Relaxed structures: amorphous SiO2/HfO2 with an oxide layer of 75% Ti and 25% B

Each slab has the added oxide between SiO2 below and HfO2 above. Learned potentials melted, quenched and relaxed it. DFT then relaxed only its middle, for up to 12 steps.

A slab (B2Hf24O111Si24Ti6), relaxed in r2SCAN:
167
Lattice="10.5 0 0 0 10.5 0 0 0 29" pbc="T T F"
O 1.498 8.148 5.268
O 4.139 8.991 5.398
O 9.318 9.075 5.37
O 6.758 9.815 5.638
O 3.448 6.298 5.688
Si 2.994 7.885 5.871
Si 0.307 8.926 6.059
O 0.81 10.486 6.163
Si 5.265 9.789 6.324
Si 8.231 9.89 6.296
O 5.073 0.924 6.498
O 8.931 0.849 6.688
O 4.364 3.748 6.729
O 0.397 2.699 6.941
Si 3.603 5.219 6.949
Si 0.012 1.104 7.051
Si 4.455 2.186 7.336
O 2.082 4.79 7.38
O 2.952 1.601 7.534
O 2.825 8.132 7.479
O 10.45 8.149 7.478
O 5.263 8.869 7.702
O 8.076 9.159 7.729
Si 1.056 3.74 8.049
O 4.382 6.175 8.057
O 8.307 6.559 8.149
Si 4.171 7.804 8.337
Si 9.045 8.014 8.307
O 0.596 0.721 8.549
O 5.297 2.321 8.735
O 6.665 4.502 8.85
Si 2.056 1.378 8.867
O 10.365 4.466 8.856
O 1.783 2.926 9.281
Si 7.597 5.728 9.396
Si 5.827 3.442 9.766
O 9.394 8.324 9.828
O 2.923 0.592 9.932
O 3.983 8.235 9.859
O 6.633 6.713 10.28
Si 9.993 4.233 10.443
O 4.524 4.101 10.513
O 8.622 5.097 10.496
O 9.83 2.677 10.928
O 6.75 2.786 10.957
O 9.321 0.132 11.248
Si 9.065 9.041 11.225
O 0.589 4.862 11.436
Si 3.691 8.485 11.423
Si 2.806 0.8 11.537
O 7.487 8.845 11.531
Si 6.572 7.509 11.692
O 2.235 7.832 11.684
O 1.231 0.928 11.832
Si 10.179 1.37 11.834
O 3.507 2.15 12.022
Si 4.012 3.689 12.01
O 3.585 9.986 12.048
O 5.022 7.86 12.132
O 10.049 8.251 12.23
Si 6.613 2.725 12.589
O 2.898 4.676 12.609
Si 1.024 7.888 12.773
O 5.357 3.685 12.925
Si 1.304 4.942 12.89
O 6.361 1.126 12.977
O 7.094 6.758 13.01
O 9.827 1.559 13.409
O 7.873 3.226 13.497
O 1.038 6.438 13.456
O 1.339 9.022 13.854
B 6.898 0.42 14
O 0.704 3.989 14.03
O 6.853 9.611 14.367
Si 8.836 2.299 14.452
Hf 6.547 7.432 14.773
O 7.747 1.096 14.911
O 2.113 0.901 15
O 4.399 3.074 15.311
O 5.444 5.881 15.346
Ti 1.159 9.918 15.376
O 2.486 5.357 15.738
O 8.189 7.937 15.744
O 9.467 2.813 15.846
O 9.791 10.043 15.777
O 4.655 0.235 15.881
Ti 3.442 1.707 15.941
Hf 0.602 4.485 15.989
Ti 4.141 4.801 15.972
O 9.473 5.614 16.079
Ti 8.081 9.911 16.11
O 5.325 8.417 16.154
O 2.136 8.93 16.478
B 4.688 9.571 16.537
O 2.095 2.893 16.65
Hf 9.173 7.05 17.382
O 7.873 0.763 17.476
O 0.746 6.168 17.66
O 4.42 4.222 17.801
O 7.194 6.317 17.774
O 0.391 1.13 17.918
O 7.439 8.911 17.867
O 4.289 9.445 17.872
O 3.748 1.662 17.992
O 7.195 3.379 18.046
O 0.239 3.663 18.008
O 3.871 6.797 18
Hf 9.101 2.333 18.089
Hf 1.995 7.72 18.108
O 0.069 8.601 18.089
Hf 5.719 7.702 18.286
Ti 1.808 2.349 18.4
Ti 5.511 2.704 18.455
O 9.155 6.176 19.304
O 5.745 1.096 19.411
Hf 7.403 5.058 19.389
Hf 0.254 10.172 19.419
Hf 7.5 10.256 19.409
Hf 3.88 0.067 19.485
Hf 0.397 5.113 19.457
Hf 3.851 5.311 19.478
O 2.075 0.992 19.725
O 9.1 1.053 19.665
O 2.192 9.015 19.726
O 2.169 3.713 19.755
O 5.665 6.243 19.766
O 2.075 6.284 19.782
O 5.507 3.708 19.95
O 9.052 3.714 19.865
O 5.678 9.009 19.907
O 9.062 9.07 20.018
O 0.371 4.887 21.558
O 3.871 4.883 21.561
O 7.352 4.886 21.563
O 0.369 10.138 21.563
O 3.854 10.13 21.558
O 7.374 10.132 21.563
O 3.863 2.354 21.744
O 0.365 2.364 21.761
O 7.359 2.36 21.75
O 0.369 7.61 21.75
O 3.868 7.606 21.752
O 7.371 7.61 21.76
Hf 2.117 3.477 22.041
Hf 5.609 3.479 22.046
Hf 9.112 3.475 22.043
Hf 2.118 8.728 22.044
Hf 5.617 8.721 22.042
Hf 9.121 8.729 22.049
Hf 0.365 0.891 23.147
Hf 3.861 0.89 23.139
Hf 7.362 0.893 23.141
Hf 0.369 6.143 23.141
Hf 3.866 6.139 23.145
Hf 7.366 6.139 23.147
O 2.119 4.85 23.513
O 5.612 4.847 23.523
O 9.114 4.85 23.509
O 2.113 10.099 23.519
O 5.612 10.099 23.505
O 9.119 10.101 23.52
O 2.119 2.042 23.57
O 5.609 2.04 23.57
O 9.108 2.04 23.569
O 2.116 7.292 23.571
O 5.616 7.289 23.572
O 9.121 7.29 23.573

A slab (B2Hf24O111Si24Ti6), relaxed in r2SCAN:
167
Lattice="10.5 0 0 0 10.5 0 0 0 29" pbc="T T F"
O 9.98 6.447 5.258
O 8.835 9.25 5.279
O 1.002 4.284 5.604
O 8.344 1.584 5.686
Si 9.176 7.733 5.897
O 3.7 4.014 6.022
O 8.813 4.104 6
O 4.013 0.08 6.06
O 2.123 1.965 6.125
Si 10.143 5.045 6.099
O 7.734 7.048 6.089
O 5.351 8.254 6.053
Si 8.335 0.041 6.208
O 6.27 3.27 6.27
Si 2.203 3.553 6.43
Si 7.845 2.907 6.521
O 1.362 9.98 6.484
O 6.756 10.362 6.547
O 5.545 5.747 6.64
Si 2.582 0.539 6.712
Si 5.262 9.753 6.676
Si 5.084 4.227 6.838
Si 6.294 7.138 6.77
O 10.095 8.07 7.194
O 9.394 0.018 7.463
Si 0.196 9.522 7.549
O 10.331 5.324 7.701
O 1.98 3.914 8.018
O 7.871 2.614 8.136
O 2.798 0.661 8.312
O 6.611 7.559 8.317
O 4.989 9.603 8.263
O 4.756 4.007 8.408
Si 0.583 4.335 8.748
O 10.26 2.956 8.921
O 0.914 9.46 8.998
Si 5.421 8.307 9.142
O 4.177 7.249 9.249
Si 8.727 2.923 9.456
Si 2.115 10.373 9.601
Si 4.785 4.095 9.986
O 8.226 4.266 10.225
O 0.708 5.079 10.165
O 3.323 4.763 10.327
Si 4.082 6.209 10.498
O 8.672 1.761 10.567
O 5.56 5.454 10.568
O 5.941 8.707 10.596
O 2.895 9.3 10.567
O 1.66 0.974 10.684
O 5.216 2.73 10.67
O 0.907 7.578 11.051
O 9.116 6.22 11.231
B 8.295 5.123 11.3
Si 0.236 6.129 11.292
Si 2.31 8.175 11.606
O 3.383 6.959 11.706
O 5.226 0.438 11.795
Si 9.491 1.588 11.935
Si 4.808 1.971 12.044
Si 5.831 9.456 12.014
O 0.333 2.497 12.136
O 9.779 0.017 12.175
Si 1.74 1.613 12.177
O 3.223 2.262 12.289
O 7.651 4.857 12.491
O 7.302 9.399 12.678
O 0.651 5.665 12.808
O 4.839 8.686 13.009
O 2.152 8.639 13.141
O 8.442 1.754 13.204
O 5.655 2.536 13.285
O 1.6 0.738 13.535
Ti 8.607 10.251 13.578
Si 7.527 5.527 13.978
O 6.091 6.262 14.137
O 8.795 6.492 14.328
Ti 3.593 8.769 14.296
Ti 0.059 5.96 14.504
Hf 7 2.268 14.653
O 9.957 10.082 14.926
O 4.308 10.428 14.857
O 7.498 0.322 15.032
O 7.558 4.251 15.056
Ti 1.219 0.186 15.242
O 4.152 7.251 15.178
O 10.161 4.412 15.338
B 5.4 6.654 15.26
O 1.12 6.741 15.738
O 2.126 9.242 15.755
Si 4.088 1.051 15.947
O 2.588 1.727 15.86
O 5.38 2.071 15.979
O 8.751 2.21 16.115
O 5.925 6.481 16.5
Ti 8.958 3.894 16.572
Hf 8.882 0.185 16.687
O 8.713 8.599 16.749
O 0.463 0.878 16.915
Hf 1.907 7.576 17.351
O 4.089 0.636 17.545
O 6.961 0.388 17.624
Hf 1.827 2.242 17.746
O 0.194 3.498 17.71
O 7.158 3.394 17.757
O 3.705 8.62 17.823
O 0.377 8.823 17.837
O 3.756 3.143 17.961
Hf 5.663 1.986 18.144
O 8.706 5.552 18.09
Ti 9.137 7.601 18.113
O 3.295 6.14 18.192
Hf 5.226 7.316 18.162
O 0.499 6.497 18.547
O 7.188 7.942 18.514
O 9.086 0.352 18.828
O 1.945 0.864 19.211
Hf 3.828 4.591 19.314
Hf 7.26 4.612 19.298
Hf 0.116 4.721 19.302
Hf 7.203 9.824 19.33
Hf 3.735 10.008 19.325
O 5.579 5.791 19.383
Hf 0.357 10.023 19.386
O 5.52 0.661 19.671
O 1.914 3.76 19.707
O 5.564 3.353 19.813
O 9.15 8.568 19.836
O 5.317 8.685 19.843
O 8.975 3.674 19.918
O 2.056 8.824 19.888
O 0.241 4.658 21.476
O 3.74 4.656 21.48
O 7.244 4.661 21.482
O 0.246 9.907 21.489
O 3.755 9.91 21.487
O 7.25 9.912 21.492
O 0.246 2.133 21.671
O 3.746 2.134 21.677
O 7.246 2.138 21.683
O 0.246 7.386 21.675
O 3.746 7.387 21.674
O 7.246 7.388 21.682
Hf 1.995 3.252 21.961
Hf 5.495 3.252 21.968
Hf 8.997 3.253 21.964
Hf 1.997 8.503 21.969
Hf 5.497 8.504 21.974
Hf 8.998 8.506 21.974
Hf 0.248 0.67 23.067
Hf 3.747 0.668 23.069
Hf 7.248 0.67 23.073
Hf 0.244 5.916 23.059
Hf 3.742 5.917 23.061
Hf 7.244 5.917 23.066
O 1.993 4.627 23.43
O 5.493 4.627 23.435
O 8.995 4.628 23.433
O 1.999 9.878 23.438
O 5.498 9.88 23.443
O 8.998 9.879 23.446
O 1.994 1.82 23.492
O 5.494 1.82 23.497
O 9.001 1.821 23.494
O 1.995 7.066 23.49
O 5.492 7.066 23.497
O 8.997 7.067 23.494

A slab (B2Hf24O111Si24Ti6), relaxed in r2SCAN:
167
Lattice="10.5 0 0 0 10.5 0 0 0 29" pbc="T T F"
O 6.786 10.088 5.298
O 1.712 0.873 5.427
O 9.535 0.22 5.504
O 4.285 0.281 5.492
O 4.627 8.132 5.558
O 4.343 5.45 5.805
O 7.779 2.079 5.858
O 3.583 2.873 5.85
O 2.183 6.984 5.873
Si 5.308 9.598 5.909
Si 8.001 0.454 6.036
Si 3.167 1.306 6.059
Si 0.483 0.132 6.238
O 9.868 6.897 6.183
Si 3.774 6.914 6.269
O 8.024 4.979 6.449
O 0.832 9.074 6.512
Si 4.42 4.039 6.633
Si 0.841 7.464 6.661
Si 7.532 3.424 6.782
O 5.934 3.531 6.84
Si 8.569 6.41 7.072
O 7.524 7.674 7.314
O 5.565 9.463 7.506
O 7.997 10.326 7.565
O 0.487 0.898 7.685
O 3.092 1.121 7.664
O 3.866 6.94 7.914
O 8.294 2.97 8.133
O 3.903 4.361 8.147
Si 7.041 9.083 8.068
O 1.005 6.893 8.185
Si 1.804 0.98 8.63
O 9.058 6.115 8.582
O 0.458 4.371 8.967
Si 3.947 5.738 9.02
Si 0.073 5.925 9.092
O 1.94 10.06 9.389
O 1.583 2.149 9.711
Si 8.079 2.897 9.72
O 6.949 9.333 9.693
O 7.027 1.672 9.893
O 5.342 5.83 9.858
Si 0.526 3.282 10.176
O 7.415 4.258 10.236
O 2.852 5.491 10.189
O 9.596 8.788 10.321
O 9.534 2.677 10.421
Si 6.642 0.284 10.572
O 0.154 6.376 10.64
B 2.094 9.688 10.673
O 5.085 0.181 10.935
Si 6.565 5.471 10.875
O 7.394 6.831 11.045
O 1.694 8.431 11.048
Si 0.185 7.915 11.091
O 1.104 4.044 11.487
Si 2.554 4.791 11.644
Hf 8.049 8.559 11.634
O 2.64 10.495 11.613
O 7.582 10.484 11.811
O 3.486 3.528 12.137
Si 4.135 10.385 12.225
O 6.217 4.979 12.393
O 9.96 8.021 12.614
O 2.742 6.003 12.711
O 4.43 8.918 12.864
O 4.25 1.158 13.231
Si 3.359 2.511 13.404
O 7.238 8.569 13.542
Ti 3.469 7.446 13.611
O 1.832 2.116 13.743
O 2.017 8.495 13.807
O 0.021 0.204 14.103
Ti 6.639 5.02 14.165
Hf 0.196 8.785 14.321
O 5.232 6.339 14.43
O 7.161 3.22 14.466
O 8.129 6.027 14.584
O 3.973 3.313 14.689
Si 0.765 1.467 14.784
Ti 7.261 9.212 15.128
O 7.478 0.56 15.185
O 10.172 2.606 15.225
O 3.251 7.148 15.449
O 8.932 8.536 15.525
Si 7.164 2.094 15.616
O 0.414 7.153 15.686
O 1.227 4.617 15.855
Ti 9.145 6.63 15.963
O 1.498 0.907 16.122
O 6.086 4.807 16.196
Ti 4.894 6.511 16.271
O 6.224 8.065 16.315
O 5.683 1.928 16.364
Ti 4.5 3.42 16.378
Si 10.499 3.716 16.382
O 9.214 4.744 16.665
Hf 1.93 6.196 16.798
O 3.73 5.052 16.888
O 7.894 2.55 17.065
O 3.443 2.577 17.704
O 0.475 3.027 17.746
O 8.399 6.89 17.697
O 3.5 7.28 17.811
Hf 7.416 4.639 17.909
Hf 1.636 1.462 18.026
O 8.014 10.005 17.959
O 5.513 10.066 17.995
O 5.936 6.265 18.348
Hf 6.76 8.363 18.326
Hf 6.758 1.225 18.356
O 0.683 6.15 18.385
O 2.31 9.849 18.419
O 5.989 3.423 18.67
O 0.209 0.832 19.167
B 1.714 8.898 19.214
O 0.38 8.604 19.356
Hf 4.253 6.628 19.476
Hf 9.614 6.657 19.453
Hf 4.168 10.074 19.5
Hf 9.313 10.156 19.542
Hf 4.21 2.974 19.574
O 8.347 5.066 19.661
O 5.329 1.245 19.804
O 5.354 8.364 19.814
O 7.995 1.171 19.95
O 2.849 1.403 19.928
O 3.377 4.826 19.915
O 8.229 8.238 19.922
O 2.708 8.281 20.022
O 4.106 3.074 21.638
O 9.357 3.07 21.634
O 4.107 6.573 21.637
O 9.356 6.569 21.635
O 4.106 10.071 21.637
O 9.355 10.069 21.636
O 1.578 3.07 21.834
O 6.829 3.069 21.832
O 1.578 6.572 21.832
O 6.827 6.569 21.83
O 1.578 10.072 21.833
O 6.827 10.07 21.831
Hf 2.69 1.321 22.121
Hf 7.94 1.32 22.117
Hf 2.691 4.823 22.121
Hf 7.941 4.82 22.117
Hf 2.692 8.322 22.12
Hf 7.94 8.32 22.118
Hf 0.103 3.069 23.221
Hf 5.355 3.07 23.223
Hf 0.103 6.569 23.221
Hf 5.354 6.569 23.221
Hf 0.104 10.069 23.222
Hf 5.354 10.069 23.222
O 1.249 1.319 23.645
O 4.057 1.323 23.595
O 6.499 1.319 23.644
O 9.306 1.322 23.593
O 1.248 4.82 23.643
O 4.057 4.826 23.597
O 6.499 4.819 23.643
O 9.307 4.821 23.594
O 1.249 8.32 23.645
O 4.057 8.323 23.596
O 6.5 8.319 23.641
O 9.306 8.32 23.593

A slab (B2Hf24O111Si24Ti6), relaxed in r2SCAN:
167
Lattice="10.5 0 0 0 10.5 0 0 0 28" pbc="T T F"
O 10.209 9.089 5.016
O 7.659 10.104 5.006
O 9.969 1.146 5.104
O 5.818 1.536 5.121
O 5.078 9.391 5.081
O 4.571 6.675 5.197
O 2.568 8.235 5.216
O 1.618 2.688 5.367
Si 9.177 10.267 5.537
Si 6.171 0 5.582
O 4.926 4.071 5.568
O 2.42 5.132 5.608
Si 4.148 8.184 5.671
Si 1.2 8.951 5.73
O 1.77 10.483 5.742
O 7.561 3.459 5.756
Si 0.911 1.338 5.873
Si 6.017 2.934 5.96
Si 4.015 5.354 5.985
Si 1.333 4.062 6.201
O 10.188 4.301 6.208
Si 8.727 3.839 6.845
O 0.701 8.116 7.034
O 6.209 0.022 7.212
O 9.097 10.41 7.177
O 4.386 8.223 7.293
O 0.667 1.459 7.472
O 5.759 2.565 7.531
O 4.184 5.686 7.594
O 1.819 3.884 7.723
O 8.077 5.046 7.706
O 8.884 2.545 7.818
Si 9.695 1.157 8.062
Si 5.887 1.155 8.322
Si 4.749 7.035 8.354
O 6.361 6.863 8.564
Si 0.97 7.788 8.569
O 1.323 6.207 8.655
Si 7.247 5.555 8.986
O 2.179 8.797 8.974
O 4.543 0.793 9.127
Si 1.337 4.63 9.068
O 7.04 1.364 9.463
O 6.1 4.529 9.538
O 9.903 0.775 9.61
O 10.403 4.037 9.643
O 4.138 7.381 9.828
O 10.381 8.004 9.796
O 2.489 4.298 10.118
O 8.379 5.653 10.166
Si 3.013 8.464 10.319
Si 4.249 0.706 10.722
Si 9.627 4.86 10.852
O 3.634 9.761 11.014
Si 6.96 1.675 11.061
O 3.212 1.881 11.085
Si 5.884 4.457 11.145
Si 9.855 0.818 11.208
O 0.342 5.851 11.217
Si 0.404 7.46 11.265
Si 3.017 3.47 11.367
O 1.977 7.842 11.392
O 5.641 0.868 11.557
O 6.8 3.198 11.584
O 8.395 1.337 11.696
O 4.429 4.115 11.699
O 6.234 5.898 11.744
O 0.51 1.701 11.91
O 9.963 9.869 11.881
O 9.206 4.134 12.258
O 2.033 3.613 12.642
O 10.046 7.623 12.661
Ti 5.448 6.861 13.087
Si 1.268 2.309 13.209
O 5.296 8.653 13.219
B 9.395 9.791 13.164
O 8.075 9.443 13.27
B 0.091 7.11 13.798
Ti 8.882 3.421 13.977
O 4.291 5.952 14.049
O 1.419 6.97 14.012
O 2.309 1.411 14.074
O 6.917 7.009 14.147
O 10.068 10.253 14.247
O 0.091 2.731 14.307
Ti 6.686 9.139 14.34
O 8.201 1.914 14.737
O 6.035 0.264 14.753
O 5.528 3.433 14.759
O 9.826 6.787 14.902
O 8.424 4.497 15.382
Ti 6.158 1.929 15.459
Hf 4.41 4.907 15.7
Hf 7.981 6.61 15.741
Hf 9.984 1.004 15.787
Ti 2.864 1.905 15.794
O 2.785 3.642 15.75
Ti 1.256 6.98 15.863
O 7.681 8.57 16.096
O 2.987 6.4 16.395
O 0.821 8.548 16.44
O 6.101 5.852 16.499
O 4.56 1.724 16.625
O 1.332 1.446 16.695
O 6.965 2.349 17.068
O 9.688 2.587 17.087
O 0.683 5.803 17.298
O 9.456 10.4 17.36
Hf 8.249 3.878 17.524
O 5.775 9.558 17.511
O 8.32 5.93 17.674
O 4.323 4.663 17.932
O 2.671 9.38 17.956
Hf 7.706 9.344 18.062
Hf 2.694 5.848 18.309
Hf 0.737 9.351 18.352
Hf 5.584 1.954 18.629
Hf 0.558 2.566 18.609
Hf 5.885 5.976 18.55
O 9.442 8.145 18.635
O 4.218 7.136 18.825
Hf 4.373 9.303 18.816
Hf 10.025 6.235 18.862
O 6.749 4.066 19.034
O 9.602 4.121 19.011
O 7.074 0.638 19.124
O 1.83 4.062 19.076
O 6.883 7.689 19.12
O 1.128 0.715 19.168
O 4.222 0.762 19.219
O 1.423 7.392 19.154
O 0.363 2.364 20.75
O 5.614 2.366 20.754
O 0.368 5.867 20.753
O 5.617 5.865 20.753
O 0.366 9.369 20.753
O 5.616 9.367 20.755
O 8.142 2.365 20.95
O 8.145 5.865 20.948
O 2.892 2.366 20.952
O 2.895 5.864 20.951
O 2.894 9.366 20.951
O 8.143 9.366 20.957
Hf 1.781 0.615 21.236
Hf 7.031 0.615 21.239
Hf 1.781 4.115 21.237
Hf 7.03 4.115 21.237
Hf 1.783 7.615 21.237
Hf 7.032 7.615 21.238
Hf 4.366 2.365 22.341
Hf 9.618 2.364 22.337
Hf 4.369 5.864 22.34
Hf 9.617 5.864 22.338
Hf 4.368 9.365 22.34
Hf 9.621 9.364 22.341
O 0.416 0.616 22.71
O 5.664 0.617 22.712
O 0.413 4.115 22.708
O 5.664 4.114 22.71
O 0.415 7.616 22.709
O 5.665 7.613 22.711
O 3.223 0.616 22.763
O 8.475 0.617 22.765
O 3.222 4.116 22.766
O 8.473 4.115 22.761
O 3.224 7.616 22.762
O 8.474 7.612 22.764

A slab (B2Hf24O111Si24Ti6), relaxed in r2SCAN:
167
Lattice="10.5 0 0 0 10.5 0 0 0 29" pbc="T T F"
O 7.376 3.233 5.016
O 6.539 0.26 5.424
Si 7.037 1.801 5.801
O 9.09 5.178 5.916
O 6.461 5.6 5.97
Si 7.638 4.477 6.057
O 8.537 1.467 6.329
O 4.227 7.091 6.43
O 10.352 9.984 6.386
O 5.668 2.308 6.541
O 6.605 8.215 6.489
O 0.634 2.072 6.609
O 10.481 7.232 6.644
Si 6.073 9.755 6.641
Si 5.798 6.813 6.799
O 4.453 9.65 6.778
Si 9.944 0.983 6.915
O 2.06 8.692 6.911
O 3.15 3.108 7.006
O 0.946 4.693 7.018
Si 10.15 5.696 7.041
Si 3.575 8.362 7.247
Si 0.469 8.68 7.161
Si 1.544 3.213 7.347
O 7.687 3.846 7.555
Si 4.573 2.698 7.667
O 6.627 10.364 8.056
O 5.784 6.479 8.406
O 9.738 0.863 8.516
O 9.519 5.755 8.535
O 4.537 1.378 8.623
O 5.279 3.87 8.581
O 0.088 8.867 8.743
O 3.736 7.984 8.836
O 1.504 2.949 8.935
Si 6.876 3.673 8.939
Si 5.978 0.838 9.188
O 6.967 2.115 9.432
Si 4.699 6.885 9.509
Si 10.428 10.304 9.521
O 1.396 0.439 9.85
O 7.588 4.668 9.945
Si 9.018 5.428 10.067
O 3.683 5.767 10.075
Si 1.828 1.962 10.226
O 5.7 0.062 10.576
O 10.216 4.563 10.68
O 5.646 7.381 10.705
O 9.412 10.154 10.768
O 3.284 2.123 10.952
O 8.674 6.437 11.342
O 0.876 2.454 11.444
Si 3.535 5.385 11.64
Si 0.675 3.999 11.828
O 2.038 4.874 11.884
O 4.649 4.271 11.981
O 8.709 1.869 12.115
Si 8.837 0.248 12.158
Si 5.761 10.43 12.196
Si 5.381 7.41 12.295
O 6.102 2.114 12.369
O 1.64 9.927 12.428
Ti 4.235 2.59 12.474
O 7.623 4.305 12.497
O 3.947 6.67 12.562
O 7.347 10.252 12.597
Si 7.969 5.867 12.73
O 5.213 8.948 12.659
Si 7.533 2.745 12.821
O 4.4 0.601 12.975
O 6.626 6.715 13.052
O 0.102 4.039 13.33
B 0.62 9.7 13.324
O 9.847 10.165 13.292
Ti 2.934 10.109 13.756
O 3.453 3.048 14.121
O 8.877 5.907 14.092
O 7.725 2.587 14.42
O 1.12 9.04 14.426
O 2.136 0.97 14.642
Ti 10.209 4.893 14.848
O 3.811 8.922 14.904
Si 2.565 2.416 15.329
O 0.764 6.221 15.477
O 1.363 3.455 15.829
Ti 7.954 2.172 16.141
O 9.492 8.405 16.077
O 6.337 9.255 16.135
O 9.57 3.599 16.215
Hf 0.934 8.07 16.162
O 8.867 0.603 16.369
O 6.281 1.648 16.55
Ti 4.423 9.092 16.582
Ti 8.044 9.31 16.625
O 3.245 1.892 16.702
B 0.376 3.43 16.935
O 2.522 9.335 17.046
O 0.576 2.207 17.782
O 4.717 7.768 17.806
O 0.401 4.561 17.957
Hf 2.397 0.745 18.111
O 4.638 4.967 18.149
O 0.628 7.431 18.102
O 7.853 7.629 18.052
O 7.975 2.306 18.236
O 4.451 10.422 18.153
O 7.777 5.09 18.261
O 0.606 10.213 18.347
O 7.808 10.2 18.346
Hf 6.161 1.044 18.456
Hf 6.06 6.268 18.54
Hf 9.526 6.28 18.557
Hf 9.553 0.996 18.654
O 2.679 2.479 19.367
O 5.853 2.59 19.621
Hf 0.929 3.612 19.694
Hf 7.83 3.7 19.746
Hf 4.182 3.89 19.707
Hf 4.256 8.865 19.743
Hf 0.942 8.71 19.757
O 2.663 7.761 19.932
Hf 7.787 8.806 19.859
O 9.682 2.491 20.027
O 6.015 7.692 20.008
O 9.543 7.674 20.037
O 2.584 10.282 20.074
O 2.469 4.883 20.249
O 6.112 5.043 20.243
O 9.562 5.026 20.175
O 6.096 10.266 20.2
O 9.431 10.25 20.265
O 0.804 3.852 21.871
O 4.298 3.853 21.87
O 7.801 3.857 21.865
O 0.799 9.103 21.868
O 4.307 9.104 21.866
O 7.798 9.105 21.869
O 0.8 1.128 22.068
O 4.304 1.128 22.062
O 7.802 1.133 22.053
O 0.804 6.378 22.064
O 4.301 6.38 22.06
O 7.801 6.381 22.061
Hf 2.551 0.015 22.351
Hf 6.054 0.013 22.351
Hf 9.549 0.015 22.352
Hf 2.552 5.263 22.356
Hf 6.05 5.265 22.351
Hf 9.551 5.266 22.351
Hf 7.801 2.599 23.447
Hf 0.801 2.601 23.456
Hf 4.303 2.598 23.453
Hf 0.802 7.849 23.451
Hf 4.303 7.849 23.451
Hf 7.801 7.85 23.452
O 2.551 3.891 23.83
O 6.05 3.89 23.821
O 9.55 3.893 23.823
O 2.552 9.142 23.82
O 6.051 9.142 23.827
O 9.546 9.143 23.824
O 6.056 1.448 23.876
O 2.553 1.45 23.879
O 9.547 1.451 23.878
O 2.553 6.702 23.879
O 6.05 6.699 23.878
O 9.551 6.701 23.877
